Relaxed point defects in KCdAs (P63/mmc)

Each is one defect in a periodic cell, named by the atoms that it adds and removes. Nearby atoms may have rearranged, and its site needn't be the most stable one. Unless it was free, the lattice is the bulk crystal's, which may come from another functional.

One Cd vacancy (As24Cd23K24, net moment 0.6 μB), relaxed in r2SCAN:
71
Lattice="0 0 10.0171 13.6125 7.8592 0 -13.6125 7.8592 0" pbc="T T T"
Cd -2.266 1.31 2.504
Cd 2.266 1.31 2.504
As 0 2.618 2.504
Cd -9.057 5.242 2.504
Cd -4.489 5.209 2.504
Cd 0 5.235 2.504
Cd 4.489 5.209 2.504
Cd 9.057 5.242 2.504
As -6.775 6.531 2.504
As 6.775 6.531 2.504
As -11.329 6.555 2.504
As -2.255 6.556 2.504
As 2.255 6.556 2.504
As 11.329 6.555 2.504
Cd -6.8 9.151 2.504
Cd -2.258 9.181 2.504
Cd 2.258 9.181 2.504
Cd 6.8 9.151 2.504
As -9.074 10.461 2.504
As -4.537 10.478 2.504
As 0 10.512 2.504
As 4.537 10.478 2.504
As 9.074 10.461 2.504
Cd 0 13.154 2.504
K -6.773 3.915 5.016
K 6.773 3.915 5.016
K -4.51 7.835 5.016
K 4.51 7.835 5.016
K -9.075 7.859 5.021
K 0 7.859 5.02
K 9.075 7.859 5.021
K -2.264 11.824 5.015
K 2.264 11.824 5.015
K 0 0.173 5.153
K -2.118 3.842 5.154
K 2.118 3.842 5.154
As -2.247 1.32 7.513
As 2.247 1.32 7.513
As -9.058 5.229 7.513
As -4.515 5.225 7.513
As 0 5.217 7.513
As 4.515 5.225 7.513
As 9.058 5.229 7.513
Cd -6.785 6.536 7.513
Cd 6.785 6.536 7.513
Cd -11.314 6.592 7.513
Cd -2.218 6.55 7.513
Cd 2.218 6.55 7.513
Cd 11.314 6.592 7.513
As -6.791 9.158 7.513
As -2.266 9.186 7.513
As 2.266 9.186 7.513
As 6.791 9.158 7.513
Cd -9.1 10.43 7.513
Cd 9.1 10.43 7.513
Cd -4.537 10.476 7.513
Cd 0 10.503 7.513
Cd 4.537 10.476 7.513
As 0 13.124 7.513
K 0 0.173 9.872
K -2.118 3.842 9.871
K 2.118 3.842 9.871
K -6.773 3.915 10.01
K 6.773 3.915 10.01
K -4.51 7.835 10.01
K 4.51 7.835 10.01
K -9.075 7.859 10.005
K 0 7.859 10.006
K 9.075 7.859 10.005
K -2.264 11.824 10.01
K 2.264 11.824 10.01
